Relaxed structures from a DFT study of the asymmetric 61.9° grain boundary (1 -5 5)/(-7 -1 1) (Σ17) in A15 Mo3Al

They can include metastable forms and reference structures, such as a clean host or a free molecule. Learned potentials proposed many of the starting structures, and made any amorphous part.

A form of the boundary (90 Al and 270 Mo atoms), relaxed in r2SCAN:
360
Lattice="6.9949 0 0.001 3.4975 24.9768 0.0111 0.1694 -9.4053 31.5164" pbc="T T T"
Mo 6.071 17.488 0.025
Mo 7.015 1.227 0.131
Mo 7.805 19.942 0.326
Mo 7.037 3.678 0.399
Mo 2.647 9.927 0.374
Al 5.212 14.92 0.505
Mo 6.086 22.408 0.598
Mo 7.051 6.14 0.695
Mo 4.365 -0.116 0.879
Mo 4.376 12.354 0.862
Al 8.699 17.362 0.892
Mo 7.035 8.589 1.033
Mo 2.657 2.322 1.15
Al 5.184 19.829 1.184
Mo 4.427 4.777 1.41
Mo 2.598 14.79 1.368
Mo 7.003 11.023 1.491
Al 8.697 22.292 1.461
Al 1.737 -0.224 1.737
Mo 2.674 7.238 1.689
Mo 4.339 17.239 1.764
Al 5.289 2.214 2.009
Mo 7.01 13.457 1.978
Mo 4.405 9.688 2.085
Mo 9.542 19.707 2.057
Al 1.802 4.653 2.252
Mo 4.325 22.186 2.333
Mo 6.947 15.875 2.438
Mo 6.119 -0.346 2.619
Al 5.3 7.114 2.561
Mo 2.641 12.129 2.597
Mo 6.912 18.328 2.778
Mo 0.896 2.113 2.916
Al 1.784 9.557 2.951
Mo 6.927 20.82 3.042
Mo 6.217 4.552 3.116
Mo 4.363 14.554 3.136
Mo 6.959 23.308 3.328
Mo 7.944 6.973 3.4
Al 5.27 11.998 3.45
Mo 2.565 16.975 3.474
Mo 3.502 0.786 3.612
Mo 6.146 9.42 3.787
Mo 4.286 19.462 3.754
Mo 3.529 3.202 3.86
Al 8.762 14.406 4.011
Mo 9.54 21.956 4.048
Mo 3.554 5.647 4.084
Mo 7.865 11.833 4.302
Mo 0.91 -0.532 4.367
Mo 3.549 8.082 4.45
Al 5.219 16.847 4.463
Al 8.548 19.394 4.64
Mo 6.091 1.892 4.654
Mo 1.012 4.312 4.901
Mo 3.523 10.521 4.857
Mo 6.178 14.218 4.898
Al 5.297 21.857 4.905
Mo 6.232 6.769 5.124
Al 5.156 -0.674 5.172
Mo 7.846 16.668 5.274
Al 1.83 1.88 5.536
Mo 7.882 9.123 5.484
Mo 3.599 12.93 5.483
Al 5.32 4.294 5.56
Mo 5.969 19.266 5.558
Al 1.833 6.601 5.94
Mo 7.788 21.676 5.935
Mo 3.162 17.848 6.031
Mo 6.087 11.531 6.106
Mo 3.546 15.346 6.084
Al 5.271 9.056 6.318
Mo 3.436 20.368 6.337
Mo 2.614 -0.639 6.419
Mo 3.589 22.868 6.524
Mo 4.313 1.53 6.739
Mo 4.437 6.514 6.725
Al 8.78 11.36 6.718
Mo 8.101 13.963 6.715
Al 7.026 0.482 6.796
Mo 3.026 4.195 6.935
Mo 2.648 8.848 7.141
Mo 6.353 15.816 7.176
Mo 7.589 18.595 7.334
Mo 6.282 2.929 7.432
Mo 7.511 5.024 7.66
Mo 5.349 13.295 7.709
Mo 5.131 -1.193 7.752
Mo 4.841 17.652 7.794
Mo 7.068 7.602 7.879
Mo 1.723 2.084 8.272
Mo 9.011 16.435 8.365
Mo 8.035 20.975 8.441
Al 2.534 6.506 8.461
Al 9.849 19.148 8.487
Mo 6.348 10.16 8.592
Al 3.716 11.007 8.604
Mo 2.669 -2.41 8.67
Mo 4.533 8.32 8.761
Al 3.6 21.688 8.768
Mo 0.887 -0.713 9.045
Mo 5.143 5.49 9.005
Mo 2.801 13.608 8.982
Al 3.45 0.213 9.127
Mo 7.967 11.923 9.06
Mo 5.513 19.796 9.267
Mo 6.096 1.008 9.396
Al 7.194 14.477 9.374
Mo 4.537 15.316 9.488
Mo 4.356 2.756 9.636
Mo 1.873 8.985 9.677
Mo 6.338 17.019 9.917
Al 6.994 3.572 9.951
Mo 5.259 -1.738 10.144
Mo 2.601 4.39 10.054
Mo 5.389 12.468 10.242
Al 3.704 17.773 10.314
Mo 8.013 18.706 10.388
Mo 7.852 6.158 10.459
Mo 1.77 1.638 10.748
Al 3.522 6.976 10.776
Mo 6.176 7.882 10.79
Mo 8.894 15.891 10.944
Mo 9.724 20.408 10.889
Al 7.071 21.282 10.955
Mo 4.454 9.653 11.09
Mo 0.959 -2.833 11.202
Al 7.081 10.477 11.225
Mo 2.724 11.362 11.321
Mo 2.68 -1.129 11.457
Mo 5.283 5.055 11.468
Al 7.043 -0.281 11.653
Mo 7.992 13.082 11.66
Al 3.614 13.93 11.743
Mo 4.403 0.57 11.813
Mo 5.392 19.317 11.755
Mo 6.246 14.774 12.002
Mo 1.802 8.539 12.122
Mo 6.151 2.263 12.176
Al 3.534 3.122 12.315
Mo 4.512 16.466 12.424
Mo 5.32 -2.24 12.541
Mo 7.907 3.963 12.528
Al 7.127 17.33 12.579
Mo 5.353 11.998 12.717
Mo 9.735 18.19 12.812
Mo 2.657 5.673 12.892
Al 7.046 6.549 13.042
Mo 1.796 1.177 13.22
Mo 4.441 7.426 13.22
Mo 7.967 19.907 13.177
Mo 8.877 15.376 13.407
Al 3.602 20.763 13.401
Mo 2.712 -3.343 13.543
Mo 6.209 9.152 13.508
Al 3.586 10.017 13.642
Mo 7.978 10.877 13.791
Mo 0.949 -1.623 13.907
Mo 5.29 4.583 13.915
Al 3.557 -0.767 14.077
Mo 2.743 12.593 14.105
Mo 5.36 18.798 14.175
Mo 6.177 0.082 14.259
Al 7.111 13.438 14.284
Mo 4.488 14.286 14.446
Mo 4.427 1.792 14.61
Mo 1.833 8.03 14.552
Al 7.053 2.636 14.799
Mo 6.233 15.99 14.827
Mo 5.324 -2.726 14.942
Mo 2.684 3.487 14.956
Al 3.599 16.839 15.023
Mo 5.356 11.487 15.167
Mo 7.968 17.698 15.196
Mo 7.934 5.205 15.288
Al 3.57 6.06 15.462
Mo 6.201 6.928 15.612
Mo 9.705 19.412 15.575
Mo 1.81 0.695 15.66
Al 3.584 -4.696 15.76
Mo 0.961 -3.827 15.946
Mo 4.465 8.657 15.908
Mo 8.856 14.89 15.86
Al 7.096 9.525 16.058
Mo 2.732 10.379 16.232
Mo 2.699 -2.113 16.324
Mo 5.311 4.098 16.353
Al 7.067 -1.255 16.497
Mo 7.982 12.098 16.564
Mo 5.342 18.311 16.579
Mo 4.433 -0.405 16.694
Al 3.614 12.948 16.722
Mo 6.239 13.793 16.91
Mo 8.834 7.555 16.968
Mo 6.178 1.299 17.075
Al 3.555 2.147 17.236
Mo 5.306 -3.213 17.345
Mo 4.489 15.503 17.261
Mo 7.923 2.992 17.415
Al 7.109 16.352 17.444
Mo 5.376 11.001 17.605
Mo 9.717 17.208 17.614
Mo 2.688 4.707 17.729
Al 7.08 5.568 17.878
Mo 4.457 6.432 18.012
Mo 7.955 18.928 17.977
Al 7.064 -5.178 18.12
Mo 1.789 0.209 18.114
Mo 2.699 -4.322 18.343
Mo 6.225 8.159 18.301
Mo 8.87 14.407 18.301
Al 3.62 9.036 18.478
Mo 8.01 9.912 18.628
Mo 0.931 -2.606 18.708
Mo 5.313 3.587 18.803
Al 3.539 -1.745 18.942
Mo 2.759 11.622 18.992
Mo 5.346 17.825 18.979
Mo 6.154 -0.881 19.096
Al 7.132 12.463 19.205
Mo 4.515 13.322 19.344
Mo 8.864 7.046 19.398
Mo 4.421 0.811 19.519
Mo 6.263 15.015 19.707
Mo 5.274 -3.732 19.765
Al 7.052 1.655 19.777
Mo 2.674 2.502 19.86
Al 3.623 15.866 19.868
Mo 5.383 10.53 20.052
Mo 7.986 16.714 20.063
Mo 7.942 4.223 20.199
Al 3.585 5.107 20.295
Mo 9.707 18.418 20.318
Mo 6.212 5.932 20.43
Al 3.595 -5.698 20.565
Mo 0.942 -4.823 20.632
Mo 1.772 -0.306 20.577
Mo 4.49 7.703 20.73
Al 7.144 8.609 20.745
Mo 8.896 13.947 20.773
Mo 2.653 -3.122 21.133
Mo 2.814 9.427 21.061
Al 6.962 -2.188 21.207
Mo 5.277 3.117 21.279
Mo 5.407 17.323 21.376
Mo 8.065 11.195 21.467
Mo 4.328 -1.435 21.603
Al 3.672 12.013 21.569
Mo 8.793 6.6 21.844
Mo 6.31 12.829 21.884
Mo 6.129 0.269 22.032
Al 3.472 1.107 22.146
Mo 4.57 14.577 22.124
Mo 5.153 -4.211 22.253
Al 7.216 15.371 22.394
Mo 7.865 1.977 22.538
Mo 2.699 3.662 22.46
Mo 5.523 10.095 22.516
Mo 9.779 16.298 22.476
Al 7.066 -6.103 22.753
Mo 6.133 7.265 22.76
Al 6.95 4.578 22.916
Mo 4.318 5.425 22.929
Mo 7.998 17.995 22.85
Al 0.817 -3.563 23.034
Mo 2.632 -5.39 23.08
Al 8.132 9.079 23.059
Mo 1.655 -0.85 23.156
Mo 8.943 13.501 23.249
Mo 3.598 7.983 23.641
Mo 5.825 -2.067 23.727
Mo 5.317 2.29 23.811
Mo 5.535 16.778 23.768
Mo 3.155 10.561 23.86
Mo 4.384 12.656 24.088
Mo 3.077 -3.01 24.186
Mo 4.313 -0.231 24.344
Mo 8.018 6.737 24.379
Mo 7.64 11.39 24.586
Al 3.64 15.103 24.724
Mo 2.565 1.622 24.805
Al 1.886 4.225 24.802
Mo 6.229 9.071 24.795
Mo 6.353 14.055 24.781
Mo 7.078 -7.283 24.996
Mo 8.053 16.224 25.102
Mo 7.23 -4.784 25.183
Al 5.395 6.529 25.202
Mo 7.121 0.239 25.436
Mo 4.579 4.054 25.414
Mo 7.505 -2.263 25.49
Mo 2.878 -6.091 25.585
Al 8.833 8.984 25.581
Mo 4.697 -3.681 25.962
Mo 7.068 2.655 26.037
Mo 2.784 6.462 26.037
Al 5.346 11.291 25.96
Al 8.836 13.705 25.984
Mo 2.82 -1.084 26.246
Al 5.51 16.259 26.349
Mo 4.434 8.816 26.396
Al 5.369 -6.272 26.616
Mo 4.488 1.367 26.622
Mo 9.654 11.273 26.619
Mo 7.143 5.064 26.663
Al 2.118 -3.809 26.881
Mo 4.575 13.693 26.867
Al 5.447 -1.263 27.057
Mo 7.117 7.503 27.07
Mo 2.801 3.752 27.218
Mo 9.756 16.117 27.153
Mo 7.112 9.938 27.436
Mo 1.126 -6.371 27.473
Al 1.904 1.179 27.509
Mo 4.52 6.165 27.733
Mo 7.137 12.383 27.66
Mo 6.38 -3.877 27.767
Mo 7.164 14.799 27.909
Mo 8.101 -1.391 28.046
Al 5.396 3.587 28.071
Mo 2.723 8.612 28.12
Mo 3.707 -7.723 28.193
Mo 6.303 1.03 28.384
Mo 4.45 11.033 28.405
Mo 3.739 -5.235 28.478
Al 8.882 6.028 28.569
Mo 9.77 13.472 28.604
Mo 3.755 -2.744 28.742
Mo 8.025 3.456 28.923
Mo 4.547 15.931 28.901
Al 5.367 8.471 28.96
Mo 3.719 -0.29 29.082
Mo 6.341 -6.601 29.188
Al 8.864 10.931 29.269
Mo 6.261 5.897 29.435
Mo 1.125 -4.122 29.464
Mo 3.656 2.128 29.542
Al 5.378 13.371 29.511
Mo 6.327 -1.654 29.756
Mo 7.993 8.347 29.831
Al 8.929 15.809 29.783
Mo 3.664 4.562 30.03
Al 1.969 -6.707 30.06
Mo 6.239 10.808 30.11
Mo 8.068 0.795 30.153
Al 5.482 -4.244 30.336
Mo 8.01 13.263 30.371
Mo 3.631 6.995 30.487
Al 1.967 -1.777 30.628
Mo 6.302 15.701 30.642
Mo 6.291 3.231 30.659
Mo 3.615 9.445 30.826
Mo 4.58 -6.824 30.922
Al 5.454 0.665 31.015
Mo 8.019 5.658 31.146
Mo 3.629 11.907 31.121
Mo 2.861 -4.357 31.194
Mo 3.651 14.358 31.389
Mo 4.595 -1.903 31.495
Al 1.918 3.083 31.516

A form of the boundary (90 Al and 270 Mo atoms), relaxed in r2SCAN:
360
Lattice="6.9949 0 -0.0038 3.4975 24.9768 -0.01 0.0347 -9.5853 31.521" pbc="T T T"
Al 1.749 12.488 0
Mo 6.094 17.489 0.044
Mo 7.007 1.228 0.133
Mo 7.835 19.941 0.342
Mo 7.012 3.681 0.392
Mo 2.638 9.922 0.36
Al 5.219 14.922 0.518
Mo 6.104 22.406 0.596
Mo 7.026 6.142 0.681
Mo 4.365 -0.114 0.877
Mo 4.372 12.353 0.861
Al 8.721 17.365 0.911
Mo 7.017 8.587 1.021
Mo 2.641 2.324 1.145
Al 5.216 19.822 1.195
Mo 4.402 4.777 1.398
Mo 2.601 14.789 1.38
Mo 6.99 11.021 1.485
Al 8.72 22.294 1.457
Al 1.74 -0.226 1.729
Mo 2.65 7.236 1.677
Mo 4.364 17.24 1.795
Al 5.274 2.215 2.004
Mo 7.006 13.457 1.988
Mo 4.388 9.683 2.077
Mo 9.582 19.714 2.068
Al 1.777 4.654 2.24
Mo 4.35 22.181 2.325
Al 5.273 7.111 2.549
Mo 6.956 15.881 2.463
Mo 6.122 -0.343 2.6
Mo 2.631 12.125 2.596
Mo 6.942 18.331 2.817
Mo 0.882 2.112 2.907
Al 1.763 9.551 2.943
Mo 6.962 20.83 3.041
Mo 6.19 4.55 3.104
Mo 4.358 14.565 3.147
Mo 6.977 23.312 3.323
Mo 7.916 6.969 3.39
Al 5.259 11.992 3.449
Mo 2.568 16.97 3.486
Mo 3.49 0.79 3.602
Mo 6.124 9.407 3.781
Mo 4.37 19.457 3.782
Mo 3.508 3.198 3.85
Al 8.744 14.405 4.032
Mo 9.581 21.971 4.046
Mo 3.526 5.637 4.074
Mo 0.904 -0.526 4.349
Mo 7.855 11.819 4.303
Mo 3.519 8.066 4.444
Al 5.222 16.876 4.547
Mo 6.076 1.895 4.644
Al 8.617 19.467 4.622
Mo 3.502 10.499 4.845
Mo 0.983 4.3 4.886
Mo 6.156 14.204 4.909
Al 5.32 21.88 4.877
Al 5.173 -0.642 5.15
Mo 6.2 6.755 5.115
Mo 7.832 16.669 5.306
Al 1.803 1.877 5.532
Mo 7.85 9.106 5.483
Mo 3.57 12.907 5.465
Al 5.296 4.282 5.556
Mo 6.091 19.376 5.676
Al 1.795 6.578 5.933
Mo 7.788 21.795 5.861
Mo 3.045 17.826 6.008
Mo 6.075 11.498 6.101
Mo 3.51 15.302 6.108
Al 5.229 9.029 6.32
Mo 2.595 -0.651 6.376
Mo 3.624 20.339 6.352
Mo 3.603 22.875 6.507
Mo 4.277 1.493 6.734
Mo 4.396 6.485 6.717
Al 8.785 11.334 6.725
Mo 8.046 13.899 6.723
Al 7.002 0.463 6.788
Mo 2.987 4.164 6.91
Mo 2.602 8.807 7.148
Mo 6.258 15.679 7.227
Mo 6.241 2.886 7.417
Mo 7.471 4.973 7.646
Mo 5.1 -1.254 7.722
Mo 5.277 13.202 7.728
Al 7.301 18.189 7.718
Mo 4.644 17.49 7.805
Mo 7.019 7.548 7.873
Mo 1.678 2.028 8.272
Mo 7.922 20.794 8.328
Mo 8.945 16.205 8.4
Mo 9.727 19.059 8.366
Al 2.484 6.445 8.454
Mo 2.598 -2.534 8.56
Mo 6.272 10.084 8.607
Al 3.638 10.911 8.667
Al 3.491 21.62 8.729
Mo 4.475 8.247 8.765
Mo 0.835 -0.801 9.02
Mo 5.089 5.423 8.992
Mo 2.722 13.499 9.049
Al 3.386 0.12 9.092
Mo 7.898 11.814 9.067
Mo 5.392 19.692 9.229
Mo 6.037 0.92 9.375
Al 7.104 14.349 9.419
Mo 4.447 15.177 9.548
Mo 4.299 2.672 9.613
Mo 1.802 8.899 9.689
Al 6.933 3.49 9.935
Mo 2.544 4.309 10.033
Mo 6.222 16.874 10
Mo 5.176 -1.853 10.102
Mo 5.308 12.365 10.276
Al 3.601 17.664 10.323
Mo 7.792 6.072 10.449
Mo 7.92 18.572 10.42
Mo 1.706 1.543 10.727
Al 3.458 6.89 10.773
Mo 6.112 7.792 10.79
Mo 9.647 20.283 10.847
Al 6.995 21.16 10.893
Mo 8.797 15.782 10.98
Mo 4.383 9.554 11.113
Mo 0.881 -2.952 11.162
Al 7.006 10.382 11.241
Mo 2.649 11.261 11.35
Mo 2.612 -1.244 11.417
Mo 5.218 4.965 11.452
Al 6.969 -0.394 11.62
Mo 7.911 12.973 11.695
Mo 5.305 19.22 11.746
Mo 4.335 0.465 11.779
Al 3.53 13.826 11.792
Mo 6.163 14.667 12.04
Mo 6.083 2.162 12.15
Mo 1.73 8.442 12.129
Al 3.467 3.023 12.289
Mo 5.24 -2.356 12.511
Mo 7.84 3.865 12.507
Mo 4.425 16.365 12.453
Al 7.035 17.228 12.622
Mo 5.276 11.894 12.744
Mo 9.648 18.089 12.822
Mo 2.587 5.575 12.879
Al 6.975 6.45 13.034
Mo 1.724 1.073 13.19
Mo 4.369 7.328 13.219
Mo 7.876 19.808 13.175
Mo 8.791 15.273 13.442
Al 3.517 20.66 13.38
Mo 2.631 -3.449 13.518
Mo 6.133 9.052 13.519
Al 3.509 9.916 13.66
Mo 7.899 10.777 13.812
Mo 0.871 -1.73 13.876
Mo 5.218 4.484 13.896
Al 3.482 -0.873 14.039
Mo 2.662 12.49 14.137
Mo 6.103 -0.024 14.227
Mo 5.275 18.701 14.185
Al 7.03 13.337 14.317
Mo 4.405 14.185 14.481
Mo 4.353 1.687 14.578
Mo 1.756 7.93 14.554
Al 6.979 2.533 14.768
Mo 5.246 -2.83 14.921
Mo 2.61 3.384 14.93
Mo 6.15 15.89 14.861
Al 3.518 16.743 15.046
Mo 5.274 11.385 15.19
Mo 7.887 17.602 15.223
Mo 7.86 5.103 15.271
Al 3.494 5.958 15.449
Mo 1.735 0.587 15.627
Mo 6.124 6.826 15.604
Mo 9.626 19.315 15.583
Al 7.004 20.179 15.749
Mo 0.884 -3.934 15.935
Mo 4.386 8.555 15.914
Mo 8.775 14.795 15.891
Al 7.016 9.423 16.069
Mo 2.65 10.278 16.247
Mo 2.623 -2.221 16.295
Mo 5.236 3.996 16.328
Al 6.992 -1.362 16.472
Mo 7.9 11.997 16.588
Mo 5.264 18.211 16.597
Mo 4.36 -0.509 16.657
Al 3.531 12.848 16.75
Mo 6.157 13.694 16.94
Mo 6.105 1.197 17.037
Mo 8.754 7.451 16.964
Al 3.481 2.045 17.201
Mo 5.235 -3.319 17.333
Mo 4.407 15.406 17.291
Mo 7.848 2.892 17.381
Al 7.028 16.254 17.479
Mo 5.292 10.898 17.622
Mo 9.639 17.111 17.641
Mo 2.611 4.605 17.706
Al 7.001 5.465 17.857
Mo 4.377 6.33 17.999
Mo 7.879 18.83 18
Al 6.993 -5.279 18.137
Mo 1.719 0.108 18.075
Mo 2.634 -4.427 18.343
Mo 6.141 8.053 18.299
Mo 8.786 14.308 18.328
Al 3.535 8.931 18.484
Mo 7.923 9.806 18.639
Mo 0.862 -2.708 18.695
Mo 5.234 3.487 18.774
Al 3.475 -1.846 18.896
Mo 2.67 11.516 19.011
Mo 5.27 17.737 19.007
Mo 6.085 -0.984 19.065
Al 7.043 12.358 19.229
Mo 8.78 6.939 19.389
Mo 4.427 13.219 19.368
Mo 4.347 0.715 19.478
Al 6.98 1.555 19.726
Mo 6.175 14.916 19.738
Mo 5.205 -3.838 19.772
Mo 2.599 2.408 19.823
Al 3.541 15.775 19.898
Mo 5.292 10.416 20.066
Mo 7.898 16.625 20.101
Mo 7.861 4.12 20.168
Al 3.504 4.999 20.277
Mo 6.127 5.828 20.405
Mo 9.629 18.333 20.356
Mo 1.713 -0.4 20.538
Al 3.515 -5.778 20.624
Mo 0.863 -4.902 20.671
Mo 4.398 7.59 20.728
Al 7.052 8.491 20.745
Mo 8.804 13.838 20.791
Mo 2.59 -3.19 21.097
Mo 2.718 9.31 21.069
Al 6.909 -2.282 21.195
Mo 5.202 3.016 21.242
Mo 5.334 17.234 21.416
Mo 4.288 -1.493 21.518
Mo 7.966 11.072 21.485
Al 3.577 11.891 21.583
Mo 8.708 6.482 21.829
Mo 6.211 12.709 21.905
Mo 6.063 0.204 21.969
Al 3.406 1.033 22.099
Mo 4.473 14.462 22.143
Mo 5.118 -4.311 22.289
Al 7.124 15.261 22.426
Mo 7.788 1.882 22.468
Mo 2.612 3.568 22.451
Mo 5.421 9.958 22.526
Mo 9.675 16.182 22.498
Al 7.019 -6.239 22.788
Mo 6.035 7.134 22.753
Al 6.872 4.47 22.851
Mo 4.238 5.297 22.911
Mo 7.912 17.915 22.958
Mo 1.565 -0.823 23.118
Al 8.026 8.936 23.064
Mo 2.588 -5.412 23.19
Mo 0.783 -3.678 23.152
Mo 8.832 13.353 23.246
Mo 3.491 7.833 23.645
Mo 5.866 -2.109 23.713
Al 3.209 -2.808 23.8
Mo 5.233 2.18 23.79
Mo 5.41 16.635 23.796
Mo 3.039 10.409 23.871
Mo 4.269 12.495 24.101
Mo 4.252 -0.298 24.291
Mo 7.908 6.574 24.37
Mo 7.523 11.217 24.608
Al 3.508 14.919 24.73
Mo 2.464 1.483 24.795
Al 1.725 4.048 24.793
Mo 6.114 8.896 24.801
Mo 6.233 13.888 24.783
Mo 6.907 -7.493 25.011
Mo 7.915 16.032 25.142
Mo 6.886 -4.958 25.166
Al 5.281 6.352 25.198
Mo 7 0.08 25.41
Mo 4.435 3.883 25.416
Mo 7.465 -2.445 25.51
Al 8.715 8.803 25.585
Mo 2.722 -6.413 25.657
Mo 4.419 -3.995 25.842
Mo 2.66 6.275 26.035
Al 5.214 11.099 25.962
Al 8.707 13.505 25.986
Mo 6.94 2.475 26.053
Mo 2.678 -1.288 26.212
Mo 4.31 8.626 26.403
Al 5.337 16.023 26.368
Al 5.19 -6.498 26.641
Mo 4.354 1.177 26.609
Mo 9.527 11.081 26.632
Mo 7.008 4.882 26.673
Al 1.893 -4.086 26.896
Mo 4.434 13.486 26.874
Al 5.288 -1.495 26.971
Mo 6.991 7.315 27.074
Mo 2.655 3.562 27.215
Mo 9.606 15.908 27.168
Mo 6.984 9.745 27.443
Mo 0.929 -6.589 27.472
Al 1.766 0.976 27.486
Mo 6.14 -4.075 27.736
Mo 4.386 5.975 27.737
Mo 7.002 12.183 27.668
Mo 7.02 14.592 27.916
Mo 7.942 -1.588 28.032
Al 5.251 3.39 28.069
Mo 2.594 8.413 28.127
Mo 3.533 -7.931 28.195
Mo 6.152 0.816 28.371
Mo 4.32 10.832 28.414
Mo 3.548 -5.448 28.477
Al 8.747 5.83 28.575
Mo 9.628 13.27 28.611
Mo 3.568 -2.949 28.701
Mo 7.879 3.256 28.922
Mo 4.388 15.724 28.917
Al 5.237 8.27 28.969
Mo 3.554 -0.499 29.054
Mo 6.16 -6.799 29.193
Al 8.733 10.727 29.278
Mo 0.928 -4.333 29.45
Mo 6.122 5.698 29.441
Mo 3.504 1.924 29.53
Al 5.236 13.167 29.514
Mo 6.146 -1.859 29.723
Mo 7.86 8.146 29.841
Al 8.77 15.607 29.789
Mo 3.52 4.36 30.033
Al 1.79 -6.912 30.061
Mo 7.909 0.593 30.138
Mo 6.108 10.604 30.12
Al 5.294 -4.441 30.323
Mo 7.869 13.057 30.373
Mo 3.493 6.794 30.497
Al 1.789 -1.984 30.607
Mo 6.145 15.495 30.641
Mo 6.138 3.028 30.656
Mo 3.484 9.24 30.837
Mo 4.406 -7.025 30.922
Al 5.291 0.46 31
Mo 3.498 11.7 31.126
Mo 2.675 -4.56 31.176
Mo 7.872 5.46 31.157
Mo 3.503 14.153 31.385
Mo 4.416 -2.107 31.474
